Relaxed structures from a DFT study of these cases:
- MoO2Cl2 adsorbed on a full inhibitor layer of butyltrihydroxysilane (bound by Si(nBu)(OH)3 + H* → SiC4H11O2* + H2O; 2.8 per nm²) on amorphous SiO2 with 4.1 OH per nm²
- the reaction [C4H10O2Si]H* + MoO2Cl2 → [C4H10O2Si]MoO2Cl* + HCl at a full inhibitor layer of butyltrihydroxysilane (bound by Si(nBu)(OH)3 + H* → SiC4H11O2* + H2O; 2.8 per nm²) on amorphous SiO2 with 4.1 OH per nm²
- the reaction O-H* + MoO2Cl2 → O-MoO2Cl* + HCl at a full inhibitor layer of butyltrihydroxysilane (bound by Si(nBu)(OH)3 + H* → SiC4H11O2* + H2O; 2.8 per nm²) on amorphous SiO2 with 4.1 OH per nm²
- MoO2Cl2 adsorbed on a full inhibitor layer of butyltrihydroxysilane (bound by Si(nBu)(OH)3 + H* → SiC4H11O2* + H2O; 2.8 per nm²), less one molecule per cell, on amorphous SiO2 with 4.1 OH per nm²
- the reaction O-H* + MoO2Cl2 → O-MoO2Cl* + HCl at a full inhibitor layer of butyltrihydroxysilane (bound by Si(nBu)(OH)3 + H* → SiC4H11O2* + H2O; 2.8 per nm²), less one molecule per cell, on amorphous SiO2 with 4.1 OH per nm²
- the reaction [C4H10O2Si]H* + MoO2Cl2 → [C4H10O2Si]MoO2Cl* + HCl at a full inhibitor layer of butyltrihydroxysilane (bound by Si(nBu)(OH)3 + H* → SiC4H11O2* + H2O; 2.8 per nm²), less one molecule per cell, on amorphous SiO2 with 4.1 OH per nm²

They can include metastable forms and reference structures, such as a clean host or a free molecule. Learned potentials proposed many of the starting structures, and made any amorphous part.

A slab (C12Cl2H42MoO68Si32), relaxed in r2SCAN+rVV10 with the first 34 atoms held:
157
Lattice="12.0481 0 0 -0.1842 12.0409 0 0 0 27.5" pbc="T T F"
H 6.495 8.504 6
H 1.397 2.37 6.221
H 5.891 4.253 6.189
H 11.44 11.547 6.235
O 0.269 11.591 6.618
O 0.771 2.226 6.933
O 8.161 3.645 7.092
H 10.633 4.226 7.212
Si 6.606 3.958 7.436
Si 6.571 8.685 7.449
Si 0.771 0.764 7.654
O 7.192 10.182 7.743
H 2.94 4.14 7.884
Si 9.444 3.98 8.027
O 5.941 2.668 8.148
O 7.549 7.546 8.092
O 5.076 8.57 8.086
O 2.237 0.405 8.21
O 6.488 5.182 8.481
O 9.145 0.083 8.704
O 11.695 0.874 8.784
O 9.067 5.368 8.81
O 3.884 10.753 8.875
O 9.703 2.679 8.951
Si 7.654 6.183 8.968
Si 7.948 10.878 9
Si 3.326 0.06 9.347
Si 10.2 1.178 9.301
Si 4.285 9.267 9.312
O 8.806 9.659 9.647
O 2.968 8.441 9.835
O 6.863 11.426 10.101
O 5.329 9.28 10.562
O 2.308 11.819 10.685
Si 3.005 4.307 9.329
O 2.954 5.895 9.514
O 4.474 1.168 9.663
Si 5.363 2.523 9.674
O 4.378 3.757 9.983
O 1.783 3.583 10.108
O 7.304 6.474 10.512
Si 2.828 7.041 10.618
O 6.528 2.641 10.83
O 10.331 1.083 10.9
Si 9.211 9.481 11.21
O 1.408 6.84 11.39
O 11.731 3.272 11.532
O 10.703 10.001 11.453
Si 1.304 3.317 11.632
O 4.132 7.043 11.597
O 9.015 7.973 11.732
Si 7.105 11.488 11.704
Si 10.478 2.337 11.912
O 9.058 3.172 11.853
Si 7.661 7.101 11.948
Si 4.973 8.406 11.926
O 7.956 0.863 12.044
Si 7.597 2.429 12.038
Si 2.024 0.308 12.137
O 8.194 10.371 12.102
O 1.989 1.94 12.16
O 0.33 11.843 12.336
O 6.42 7.992 12.517
O 1.706 4.575 12.601
Si 11.477 10.584 12.746
O 5.863 11.317 12.72
Si 1.188 6.103 12.837
O 3.991 9.251 12.888
O 7.974 5.951 13.017
O 0.364 9.351 13.218
O 2.772 11.618 13.24
O 10.773 1.805 13.393
O 11.743 6.066 13.506
O 7.164 2.756 13.569
H 9.272 3.918 13.736
O 1.957 7.159 13.835
O 10.407 11.181 13.833
Si 3.382 10.302 13.962
H 7.953 10.238 14.305
Si 1.168 8.512 14.355
Si 5.971 11.287 14.376
Si 10.379 0.646 14.453
Si 8.484 5.8 14.542
O 9.288 4.371 14.59
H 3.967 6.035 14.599
O 4.857 5.679 14.691
O 8.84 0.954 14.817
H 1.879 2.644 14.804
O 6.271 0.742 14.942
Si 7.458 1.825 14.904
O 9.63 6.917 14.893
O 2.286 9.537 14.901
O 7.167 10.315 14.856
O 4.571 10.738 14.944
O 1.727 1.708 15.005
Si 11.217 6.626 14.961
O -0.004 7.98 15.342
O 1.786 4.439 15.441
O 7.307 5.896 15.601
O 11.357 0.769 15.721
Si 5.729 6.126 15.998
H 6.178 8.504 15.954
H 9.845 3.634 16.095
H 4.47 8.188 16.079
Si 0.748 1.34 16.24
O 7.433 2.687 16.245
O 11.512 5.533 16.157
C 5.445 7.885 16.48
H 2.169 11.676 16.76
O 0.361 2.78 17.022
O 9.896 3.203 16.972
H 10.992 5.623 16.972
H 11.413 2.937 17.147
Mo 1.568 4.604 17.131
H -0.056 10.541 17.097
H 7.775 11.926 17.212
C 1.552 0.106 17.344
O 5.518 5.103 17.266
Cl 2.307 6.766 17.328
H 9.676 0.161 17.379
H 4.707 4.591 17.366
H 8.101 9.446 17.388
H 9.838 9.695 17.527
Si 8.374 2.907 17.584
H 4.232 9.932 17.748
O 2.874 3.78 17.804
H 5.937 10.295 17.843
C 8.745 0.084 17.949
C 0.449 11.063 17.919
C 5.474 8.197 17.98
H 6.976 4.565 18.083
C 8.909 9.632 18.1
H 2.063 0.645 18.151
H 1.998 9.603 18.156
C 5.154 9.659 18.272
O 7.837 4.204 18.372
H 6.453 7.944 18.402
H 4.752 7.561 18.502
H 11.877 8.392 18.484
H 11.699 11.519 18.517
C 8.463 1.41 18.663
H 8.987 8.767 18.762
C 1.201 10.044 18.766
C 8.662 10.92 18.876
Cl 0.067 4.931 18.96
H 7.517 1.347 19.214
C 0.3 8.942 19.303
H 9.229 1.602 19.426
H 7.741 10.836 19.462
H 1.701 10.561 19.592
H 9.469 11.085 19.6
C 5.001 9.937 19.761
H 0.859 8.221 19.9
H 11.551 9.353 19.927
H 4.815 10.994 19.959
H 4.165 9.367 20.175
H 5.898 9.645 20.312

A slab (C12Cl2H42MoO68Si32), relaxed in r2SCAN+rVV10 with the first 34 atoms held:
157
Lattice="12.0481 0 0 -0.1842 12.0409 0 0 0 27.5" pbc="T T F"
H 6.495 8.504 6
H 1.397 2.37 6.221
H 5.891 4.253 6.189
H 11.44 11.547 6.235
O 0.269 11.591 6.618
O 0.771 2.226 6.933
O 8.161 3.645 7.092
H 10.633 4.226 7.212
Si 6.606 3.958 7.436
Si 6.571 8.685 7.449
Si 0.771 0.764 7.654
O 7.192 10.182 7.743
H 2.94 4.14 7.884
Si 9.444 3.98 8.027
O 5.941 2.668 8.148
O 7.549 7.546 8.092
O 5.076 8.57 8.086
O 2.237 0.405 8.21
O 6.488 5.182 8.481
O 9.145 0.083 8.704
O 11.695 0.874 8.784
O 9.067 5.368 8.81
O 3.884 10.753 8.875
O 9.703 2.679 8.951
Si 7.654 6.183 8.968
Si 7.948 10.878 9
Si 3.326 0.06 9.347
Si 10.2 1.178 9.301
Si 4.285 9.267 9.312
O 8.806 9.659 9.647
O 2.968 8.441 9.835
O 6.863 11.426 10.101
O 5.329 9.28 10.562
O 2.308 11.819 10.685
Si 3.009 4.303 9.333
O 3.025 5.898 9.484
O 4.473 1.163 9.66
Si 5.36 2.517 9.669
O 4.374 3.744 9.986
O 1.79 3.623 10.157
O 7.315 6.466 10.518
Si 2.846 7.031 10.588
O 6.514 2.64 10.82
O 10.322 1.071 10.893
Si 9.186 9.494 11.223
O 1.399 6.819 11.284
O 11.717 3.253 11.529
O 10.658 10.053 11.502
O 4.122 7.046 11.616
Si 1.283 3.323 11.671
O 9.011 7.983 11.739
Si 7.083 11.492 11.711
O 9.032 3.177 11.798
Si 10.445 2.336 11.89
Si 4.976 8.419 11.929
O 7.941 0.866 12.028
Si 7.582 2.431 12.024
Si 7.683 7.077 11.965
Si 2.002 0.307 12.129
O 8.153 10.362 12.114
O 1.982 1.943 12.198
O 0.303 11.864 12.327
O 6.406 7.944 12.521
O 1.635 4.601 12.644
Si 1.11 6.148 12.737
O 5.84 11.334 12.732
Si 11.446 10.623 12.79
O 3.984 9.269 12.876
O 8.042 5.937 13.023
O 11.616 6.202 13.269
O 0.314 9.378 13.252
O 2.715 11.618 13.267
O 10.673 1.797 13.367
H 4.704 5.909 13.365
O 7.151 2.761 13.551
H 9.285 3.784 13.684
O 1.88 7.163 13.761
O 10.446 11.224 13.936
O 5.008 5.274 14.019
Si 3.34 10.286 13.971
Si 1.113 8.493 14.354
Si 5.92 11.307 14.394
Si 10.309 0.699 14.483
O 9.37 4.236 14.531
Si 8.517 5.624 14.549
H 7.944 10.345 14.498
O 8.735 0.87 14.759
Si 11.24 6.538 14.847
O 6.191 0.775 14.939
Si 7.416 1.827 14.889
O 0.711 2.906 14.888
H 1.614 3.252 14.897
O 2.256 9.495 14.895
O 7.075 10.306 14.91
O 9.651 6.711 15.028
H 5.406 8.116 15.046
O 4.519 10.744 14.953
H 0 4.425 15.258
O -0.045 7.898 15.325
O 7.241 5.65 15.509
Si 5.594 5.757 15.469
O 11.961 5.314 15.695
O 11.186 1.025 15.79
H 2.553 0.963 15.884
C 5.125 7.491 15.902
H 4.034 7.562 15.993
Si 0.392 1.975 16.236
O 7.473 2.682 16.218
H 4.128 4.495 16.6
O 5.087 4.631 16.552
C 1.841 0.939 16.722
O 2.162 4.281 16.694
H 9.329 9.611 16.843
H 1.302 11.945 16.771
H 8.586 11.98 16.941
H 6.88 7.906 17.104
C 5.795 8.054 17.165
H 5.645 9.139 17.187
H 4.524 0.699 17.362
O 11.923 3.023 17.404
O 1.668 6.767 17.473
H 3.059 10.595 17.453
Mo 1.062 5.218 17.639
H 10.961 2.996 17.657
Si 7.796 2.671 17.836
H 6.09 4.074 17.917
C 9.459 9.646 17.93
C 2.576 1.303 18.02
H 2.824 2.367 18.019
O 9.344 3.217 18.049
C 8.618 12.03 18.031
H 10.49 9.951 18.129
C 3.862 0.503 18.214
H 9.445 4.167 18.224
H 9.798 0.368 18.286
H 6.732 0.548 18.316
H 9.341 8.628 18.307
Cl 10.911 5.878 18.362
H 5.376 6.362 18.437
H 7.444 10.268 18.351
C 3.464 11.044 18.362
C 7.726 0.959 18.532
O 6.759 3.702 18.523
C 5.268 7.45 18.462
H 4.192 7.648 18.535
H 4.407 10.536 18.574
C 8.462 10.609 18.561
H 1.908 1.147 18.874
H 4.375 0.89 19.101
H 2.777 10.822 19.183
H 7.777 1.049 19.624
H 7.056 7.779 19.64
Cl 1.711 4.632 19.72
C 5.985 7.992 19.691
H 8.567 10.605 19.652
H 5.869 9.075 19.776
H 5.6 7.543 20.608

A slab (C12Cl2H42MoO68Si32), relaxed in r2SCAN+rVV10 with the first 34 atoms held:
157
Lattice="12.0481 0 0 -0.1842 12.0409 0 0 0 27.5" pbc="T T F"
H 6.495 8.504 6
H 1.397 2.37 6.221
H 5.891 4.253 6.189
H 11.44 11.547 6.235
O 0.269 11.591 6.618
O 0.771 2.226 6.933
O 8.161 3.645 7.092
H 10.633 4.226 7.212
Si 6.606 3.958 7.436
Si 6.571 8.685 7.449
Si 0.771 0.764 7.654
O 7.192 10.182 7.743
H 2.94 4.14 7.884
Si 9.444 3.98 8.027
O 5.941 2.668 8.148
O 7.549 7.546 8.092
O 5.076 8.57 8.086
O 2.237 0.405 8.21
O 6.488 5.182 8.481
O 9.145 0.083 8.704
O 11.695 0.874 8.784
O 9.067 5.368 8.81
O 3.884 10.753 8.875
O 9.703 2.679 8.951
Si 7.654 6.183 8.968
Si 7.948 10.878 9
Si 3.326 0.06 9.347
Si 10.2 1.178 9.301
Si 4.285 9.267 9.312
O 8.806 9.659 9.647
O 2.968 8.441 9.835
O 6.863 11.426 10.101
O 5.329 9.28 10.562
O 2.308 11.819 10.685
Si 3.012 4.31 9.329
O 2.985 5.901 9.497
O 4.476 1.166 9.663
Si 5.366 2.521 9.676
O 4.38 3.752 9.986
O 1.788 3.607 10.124
O 7.29 6.477 10.506
Si 2.839 7.037 10.607
O 6.527 2.642 10.833
O 10.33 1.077 10.9
Si 9.197 9.473 11.215
O 1.412 6.821 11.356
O 11.726 3.266 11.52
O 10.691 9.988 11.466
Si 1.297 3.317 11.64
O 4.131 7.046 11.6
O 9.001 7.964 11.734
Si 7.1 11.493 11.706
O 9.06 3.173 11.843
Si 10.474 2.335 11.906
Si 7.648 7.089 11.948
Si 4.973 8.41 11.93
O 7.957 0.866 12.04
Si 7.6 2.434 12.038
Si 2.012 0.304 12.133
O 8.182 10.369 12.105
O 1.979 1.935 12.158
O 0.319 11.832 12.322
O 6.417 7.994 12.52
O 1.67 4.569 12.63
O 5.856 11.344 12.726
Si 1.157 6.109 12.804
Si 11.474 10.572 12.75
O 3.993 9.258 12.892
O 7.936 5.916 12.998
O 0.355 9.34 13.233
O 2.741 11.612 13.252
O 10.772 1.804 13.389
O 11.688 6.132 13.404
O 7.177 2.761 13.573
H 9.336 3.926 13.779
O 1.942 7.139 13.817
O 10.425 11.176 13.853
Si 3.367 10.298 13.968
Si 10.377 0.646 14.449
H 3.995 6.08 14.385
Si 1.157 8.485 14.359
H 7.942 10.265 14.365
Si 5.952 11.31 14.383
O 4.88 5.721 14.509
Si 8.456 5.789 14.526
O 9.302 4.39 14.625
O 8.831 0.916 14.79
O 9.582 6.944 14.823
Si 7.48 1.829 14.904
H 1.862 2.76 14.877
Si 11.164 6.623 14.894
O 2.282 9.507 14.901
O 7.121 10.308 14.866
O 4.547 10.765 14.947
O 6.272 0.762 14.962
O 1.647 1.826 15.019
O -0.012 7.925 15.34
O 1.836 4.514 15.609
O 7.271 5.884 15.584
O 11.316 0.809 15.744
Si 5.671 6.094 15.889
H 5.997 8.488 15.88
H 10.782 4.756 15.99
O 11.425 5.485 16.051
H 4.313 8.084 16.093
O 7.534 2.695 16.238
Si 0.686 1.435 16.259
C 5.323 7.823 16.432
H 1.919 11.619 16.743
O 0.24 2.875 17.019
H 7.839 11.776 17.037
O 5.398 4.992 17.082
H 8.162 9.314 17.175
H 11.323 2.929 17.29
Mo 1.43 4.721 17.259
H 4.508 4.7 17.306
H 9.882 9.655 17.333
C 1.517 0.249 17.387
H 9.661 0.186 17.448
Cl 2.069 6.901 17.503
O 9.763 3.313 17.567
Si 8.172 2.803 17.745
H 11.704 10.961 17.684
H 4.115 9.804 17.799
H 5.814 10.219 17.825
C 5.423 8.106 17.935
C 8.956 9.514 17.899
C 8.498 12.002 17.882
H 2.259 0.798 17.98
O 2.683 3.934 18.06
H 6.662 4.397 18.12
H 9.996 4.015 18.2
H 6.433 7.881 18.298
C 5.07 9.55 18.275
C 0.422 11.455 18.293
H 1.755 9.78 18.353
H 4.752 7.434 18.481
H 9.083 8.624 18.52
C 8.14 1.18 18.638
O 7.413 3.959 18.57
C 8.627 10.745 18.737
H 7.105 0.993 18.948
H 0.066 0.064 18.993
Cl 11.88 4.989 19.033
C 1.194 10.394 19.069
H 11.618 8.975 19.282
H 7.691 10.581 19.281
H 9.4 10.902 19.498
H 8.702 1.326 19.57
H 1.943 10.883 19.702
C 4.975 9.791 19.775
C 0.296 9.499 19.91
H 4.782 10.84 20.007
H 4.166 9.199 20.21
H 5.899 9.501 20.282
H 0.873 8.743 20.445
H 11.788 10.081 20.65

A slab (C12H42O66Si32), relaxed in r2SCAN+rVV10 with the first 34 atoms held:
152
Lattice="12.0481 0 0 -0.1842 12.0409 0 0 0 30" pbc="T T F"
H 6.495 8.504 6
H 1.397 2.37 6.221
H 5.891 4.253 6.189
H 11.44 11.547 6.235
O 0.269 11.591 6.618
O 0.771 2.226 6.933
O 8.161 3.645 7.092
H 10.633 4.226 7.212
Si 6.606 3.958 7.436
Si 6.571 8.685 7.449
Si 0.771 0.764 7.654
O 7.192 10.182 7.744
H 2.94 4.14 7.884
Si 9.444 3.98 8.027
O 5.941 2.668 8.148
O 7.549 7.546 8.092
O 5.076 8.57 8.086
O 2.237 0.405 8.21
O 6.488 5.182 8.481
O 9.145 0.083 8.704
O 11.695 0.874 8.784
O 9.067 5.368 8.81
O 3.884 10.753 8.875
O 9.703 2.679 8.951
Si 7.654 6.183 8.968
Si 7.948 10.878 9.001
Si 3.326 0.06 9.346
Si 10.2 1.178 9.301
Si 4.285 9.267 9.312
O 8.806 9.659 9.647
O 2.968 8.441 9.835
O 6.863 11.426 10.101
O 5.329 9.28 10.562
O 2.308 11.819 10.685
Si 3.015 4.3 9.332
O 3.013 5.896 9.472
O 4.473 1.164 9.66
Si 5.365 2.516 9.669
O 4.384 3.749 9.988
O 1.803 3.608 10.156
O 7.318 6.462 10.518
Si 2.848 7.026 10.582
O 6.536 2.629 10.807
O 10.33 1.085 10.9
Si 9.204 9.492 11.215
O 1.405 6.799 11.294
O 11.734 3.264 11.541
O 10.681 10.039 11.489
O 4.13 7.034 11.593
Si 1.306 3.31 11.674
O 9.029 7.98 11.72
Si 7.093 11.485 11.707
O 9.045 3.169 11.844
Si 10.469 2.339 11.912
Si 4.987 8.396 11.921
Si 7.586 2.426 12.027
Si 7.69 7.091 11.953
Si 2.012 0.29 12.141
O 7.944 0.859 12.054
O 8.172 10.362 12.104
O 1.977 1.922 12.195
O 0.324 11.823 12.372
O 6.431 7.97 12.508
O 1.689 4.579 12.647
O 5.846 11.309 12.717
Si 1.152 6.119 12.752
Si 11.422 10.608 12.808
O 3.997 9.236 12.88
O 8.072 5.965 13.02
O 0.241 9.345 13.33
O 2.754 11.602 13.256
O 10.734 1.822 13.399
O 11.689 6.131 13.356
O 7.103 2.771 13.536
H 9.266 3.825 13.726
O 1.93 7.164 13.746
H 4.293 5.899 13.808
O 10.356 11.238 13.879
Si 3.369 10.271 13.959
O 5.155 5.601 14.11
Si 1.132 8.472 14.366
Si 5.943 11.289 14.375
Si 10.324 0.71 14.499
H 7.991 10.354 14.453
O 9.251 4.258 14.589
Si 8.534 5.728 14.55
O 8.77 1.016 14.831
O 6.206 0.756 14.912
Si 7.378 1.859 14.886
Si 11.305 6.473 14.925
O 2.274 9.489 14.879
O 7.131 10.324 14.885
O 4.553 10.712 14.943
O 9.717 6.754 15.015
H 0.901 3.444 15.326
O 1.239 2.541 15.384
O 0.067 7.819 15.402
O 7.303 5.848 15.554
Si 5.667 5.993 15.611
H 5.815 8.39 15.607
O 11.237 0.873 15.786
O 11.83 5.19 15.775
H 4.171 7.886 15.954
O 7.242 2.742 16.212
C 5.222 7.677 16.19
H 9.642 3.731 16.286
H 2.078 11.959 16.251
H 5.042 4.003 16.433
Si 0.495 1.601 16.498
O 5.118 4.916 16.727
H 11.753 5.155 16.733
H 0.035 10.667 16.884
C 1.623 0.258 17.073
O 9.551 3.494 17.225
H 7.714 11.978 17.266
H 9.567 0.42 17.49
H 8.248 9.535 17.54
H 2.202 9.643 17.509
Si 8.025 3.02 17.648
H 6.058 9.974 17.635
H 11.082 2.801 17.694
C 5.464 7.908 17.689
H 4.33 9.733 17.691
H 9.953 9.957 17.677
C 0.657 11.118 17.666
H 2.301 0.676 17.826
O 11.998 2.467 17.758
C 8.631 0.236 18.026
H 6.474 4.598 17.978
H 6.476 7.587 17.964
H 0.091 8.429 18.134
C 5.274 9.365 18.1
C 9.029 9.825 18.247
H 4.78 7.276 18.266
C 1.535 10.037 18.282
O 7.222 4.18 18.433
H -0.045 11.485 18.426
C 8.161 1.52 18.718
C 0.723 8.901 18.89
H 9.183 8.993 18.938
H 2.181 10.486 19.045
C 8.655 11.107 18.981
H 7.191 1.357 19.2
H 1.368 8.132 19.32
H 8.852 1.777 19.532
C 5.29 9.545 19.61
H 7.743 10.952 19.565
H 0.067 9.268 19.683
H 9.439 11.369 19.701
H 5.194 10.595 19.893
H 6.219 9.165 20.043
H 4.465 8.999 20.075

A slab (C12Cl2H42MoO68Si32), relaxed in r2SCAN+rVV10 with the first 34 atoms held:
157
Lattice="12.0481 0 0 -0.1842 12.0409 0 0 0 27.5" pbc="T T F"
H 6.495 8.504 6
H 1.397 2.37 6.221
H 5.891 4.253 6.189
H 11.44 11.547 6.235
O 0.269 11.591 6.618
O 0.771 2.226 6.933
O 8.161 3.645 7.092
H 10.633 4.226 7.212
Si 6.606 3.958 7.436
Si 6.571 8.685 7.449
Si 0.771 0.764 7.654
O 7.192 10.182 7.743
H 2.94 4.14 7.884
Si 9.444 3.98 8.027
O 5.941 2.668 8.148
O 7.549 7.546 8.092
O 5.076 8.57 8.086
O 2.237 0.405 8.21
O 6.488 5.182 8.481
O 9.145 0.083 8.704
O 11.695 0.874 8.784
O 9.067 5.368 8.81
O 3.884 10.753 8.875
O 9.703 2.679 8.951
Si 7.654 6.183 8.968
Si 7.948 10.878 9
Si 3.326 0.06 9.347
Si 10.2 1.178 9.301
Si 4.285 9.267 9.312
O 8.806 9.659 9.647
O 2.968 8.441 9.835
O 6.863 11.426 10.101
O 5.329 9.28 10.562
O 2.308 11.819 10.685
Si 3.015 4.294 9.331
O 2.993 5.887 9.475
O 4.475 1.164 9.663
Si 5.368 2.516 9.673
O 4.388 3.749 9.988
O 1.806 3.578 10.142
O 7.315 6.457 10.52
Si 2.847 7.026 10.581
O 6.535 2.626 10.823
O 10.318 1.075 10.901
Si 9.2 9.474 11.211
O 1.399 6.826 11.286
O 11.724 3.246 11.524
O 10.687 10.008 11.453
O 4.136 7.029 11.574
Si 1.295 3.31 11.657
O 9.013 7.968 11.735
Si 7.094 11.476 11.706
Si 10.472 2.32 11.921
O 9.05 3.154 11.88
Si 4.97 8.391 11.922
Si 7.585 2.412 12.044
Si 7.667 7.085 11.96
Si 2.011 0.294 12.138
O 7.949 0.847 12.055
O 8.174 10.352 12.106
O 1.97 1.932 12.221
O 0.313 11.838 12.326
O 6.415 7.967 12.517
O 1.645 4.593 12.614
Si 1.124 6.139 12.733
O 5.849 11.31 12.721
Si 11.452 10.588 12.751
O 3.985 9.238 12.878
O 8.005 5.953 13.043
O 0.317 9.357 13.246
O 2.752 11.595 13.237
O 11.641 6.186 13.296
O 10.774 1.795 13.407
O 7.118 2.739 13.564
H 9.245 3.83 13.752
O 1.897 7.15 13.76
O 10.378 11.188 13.831
Si 3.357 10.274 13.96
Si 1.135 8.484 14.346
H 7.913 10.2 14.311
Si 5.943 11.269 14.377
Si 10.344 0.643 14.461
H 4.086 4.995 14.526
O 4.979 5.358 14.467
O 9.233 4.277 14.61
Si 8.484 5.737 14.571
O 8.805 0.966 14.811
Si 7.414 1.816 14.901
Si 11.269 6.532 14.873
O 2.268 9.494 14.887
O 7.134 10.296 14.869
O 4.543 10.719 14.94
O 6.238 0.723 14.95
O 9.676 6.766 14.998
H 2.213 2.12 15.237
O -0.011 7.903 15.336
O 2.366 4.14 15.412
O 1.818 1.282 15.51
O 7.281 5.847 15.609
H 5.808 8.349 15.642
O 11.261 0.751 15.769
O 11.82 5.305 15.779
Si 5.653 5.941 15.83
H 4.145 7.847 15.882
O 7.381 2.673 16.248
H 9.665 3.776 16.187
C 5.171 7.677 16.227
Si 0.549 1.318 16.516
Mo 1.418 4.839 16.642
O 2.07 6.381 16.813
O 0.211 2.919 16.857
H 11.292 3.074 17.027
O 9.719 3.462 17.12
O 5.397 4.951 17.123
H 0.111 10.465 17.192
H 1.831 10.789 17.274
H 7.723 11.9 17.261
H 9.622 0.172 17.361
H 4.523 4.866 17.524
H 8.174 9.414 17.452
H 4.06 9.793 17.54
H 5.779 10.107 17.538
Si 8.21 2.917 17.643
H 9.903 9.721 17.573
C 5.27 8.026 17.718
C 0.892 10.904 17.827
C 8.717 0.082 17.965
C 5.002 9.497 18.014
C 0.792 0.351 18.054
H 6.724 4.499 18.103
H 10.508 4.745 18.127
H 6.26 7.758 18.108
C 8.98 9.642 18.154
H 4.552 7.415 18.279
H 0.463 8.201 18.262
H 2.191 8.497 18.366
Cl 2.491 3.938 18.52
O 7.52 4.087 18.501
H 1.601 0.811 18.632
H 11.932 0.468 18.661
C 8.43 1.405 18.683
Cl 11.414 5.439 18.783
H 9.088 8.793 18.832
C 1.243 8.641 18.888
C 8.696 10.936 18.908
C 0.969 10.116 19.128
H 7.517 1.312 19.283
H 9.226 1.621 19.409
C 4.949 9.786 19.507
H 7.789 10.828 19.512
H 9.509 11.145 19.613
H 0.027 10.239 19.675
H 4.797 10.849 19.709
H 1.284 8.077 19.822
H 1.752 10.55 19.761
H 4.131 9.236 19.98
H 5.875 9.48 20

A slab (C12ClH41MoO68Si32), relaxed in r2SCAN+rVV10 with the first 34 atoms held:
155
Lattice="12.0481 0 0 -0.1842 12.0409 0 0 0 27.5" pbc="T T F"
H 6.495 8.504 6
H 1.397 2.37 6.221
H 5.891 4.253 6.189
H 11.44 11.547 6.235
O 0.269 11.591 6.618
O 0.771 2.226 6.933
O 8.161 3.645 7.092
H 10.633 4.226 7.212
Si 6.606 3.958 7.436
Si 6.571 8.685 7.449
Si 0.771 0.764 7.654
O 7.192 10.182 7.743
H 2.94 4.14 7.884
Si 9.444 3.98 8.027
O 5.941 2.668 8.148
O 7.549 7.546 8.092
O 5.076 8.57 8.086
O 2.237 0.405 8.21
O 6.488 5.182 8.481
O 9.145 0.083 8.704
O 11.695 0.874 8.784
O 9.067 5.368 8.81
O 3.884 10.753 8.875
O 9.703 2.679 8.951
Si 7.654 6.183 8.968
Si 7.948 10.878 9
Si 3.326 0.06 9.347
Si 10.2 1.178 9.301
Si 4.285 9.267 9.312
O 8.806 9.659 9.647
O 2.968 8.441 9.835
O 6.863 11.426 10.101
O 5.329 9.28 10.562
O 2.308 11.819 10.685
Si 3.014 4.296 9.331
O 2.992 5.889 9.474
O 4.474 1.165 9.663
Si 5.367 2.517 9.672
O 4.387 3.751 9.988
O 1.807 3.582 10.149
O 7.326 6.453 10.525
Si 2.845 7.026 10.582
O 6.538 2.631 10.816
O 10.327 1.08 10.902
Si 9.205 9.48 11.21
O 1.396 6.814 11.289
O 11.733 3.252 11.541
O 10.692 10.016 11.451
O 4.134 7.029 11.575
Si 1.304 3.312 11.666
O 9.02 7.974 11.734
Si 7.097 11.479 11.705
Si 10.477 2.323 11.925
O 9.055 3.158 11.874
Si 4.973 8.39 11.921
O 7.951 0.852 12.048
Si 7.589 2.417 12.036
Si 7.678 7.087 11.963
Si 2.016 0.294 12.14
O 8.179 10.358 12.104
O 1.977 1.931 12.225
O 0.321 11.836 12.339
O 6.417 7.963 12.516
O 1.669 4.589 12.627
Si 1.144 6.134 12.744
O 5.852 11.311 12.717
Si 11.448 10.592 12.756
O 3.989 9.239 12.876
O 8.033 5.975 13.06
O 2.768 11.603 13.234
O 0.303 9.354 13.258
O 10.77 1.794 13.41
O 11.677 6.144 13.356
O 7.116 2.752 13.55
H 9.237 3.834 13.724
O 1.914 7.167 13.748
O 10.366 11.19 13.827
Si 3.368 10.28 13.957
Si 1.145 8.493 14.346
H 7.943 10.255 14.341
Si 5.947 11.279 14.372
Si 10.326 0.645 14.463
O 5.009 5.323 14.497
O 9.27 4.274 14.585
H 4.164 4.868 14.594
Si 8.518 5.73 14.583
O 8.782 0.965 14.795
O 6.219 0.74 14.931
Si 7.401 1.83 14.891
Si 11.303 6.524 14.922
O 2.274 9.507 14.883
O 7.141 10.314 14.871
O 4.554 10.716 14.939
O 9.711 6.747 15.041
H 2.244 1.975 15.311
O 0.023 7.902 15.357
O 2.439 3.924 15.476
O 1.803 1.158 15.58
O 7.31 5.837 15.617
H 5.911 8.364 15.681
O 11.228 0.738 15.778
Si 5.685 5.952 15.837
H 4.224 7.892 15.765
O 11.87 5.338 15.892
O 7.359 2.688 16.235
H 9.717 3.671 16.163
C 5.21 7.701 16.198
Si 0.51 1.28 16.551
Mo 1.505 4.803 16.594
O 2.267 6.307 16.607
O 0.241 2.896 16.859
H 11.322 3.078 17.069
O 9.763 3.29 17.064
H -0.028 10.446 17.139
O 5.372 5.001 17.155
H 7.67 11.88 17.223
H 1.696 10.724 17.262
H 9.57 0.12 17.382
H 8.071 9.382 17.426
H 3.971 9.8 17.462
Si 8.245 2.892 17.613
H 9.799 9.662 17.61
H 5.685 10.125 17.551
H 4.654 5.285 17.73
C 5.181 8.041 17.695
C 0.752 10.838 17.805
C 8.643 0.046 17.956
C 4.889 9.509 17.983
C 0.683 0.284 18.086
H 6.79 4.499 18.072
H 0.269 8.103 18.144
H 4.41 7.437 18.193
H 6.132 7.767 18.168
H 2 8.394 18.235
C 8.854 9.597 18.158
O 7.597 4.105 18.454
H 11.813 0.403 18.675
H 1.493 0.698 18.697
C 8.358 1.374 18.664
Cl 2.08 4.259 18.754
C 1.059 8.521 18.775
H 8.924 8.746 18.838
C 8.565 10.896 18.901
C 0.793 9.99 19.07
H 7.416 1.305 19.221
H 9.126 1.566 19.425
C 4.757 9.788 19.473
H 7.634 10.803 19.471
H 11.89 10.099 19.605
H 9.354 11.09 19.637
H 1.111 7.927 19.689
H 1.567 10.385 19.737
H 4.573 10.846 19.671
H 3.93 9.219 19.904
H 5.665 9.501 20.009
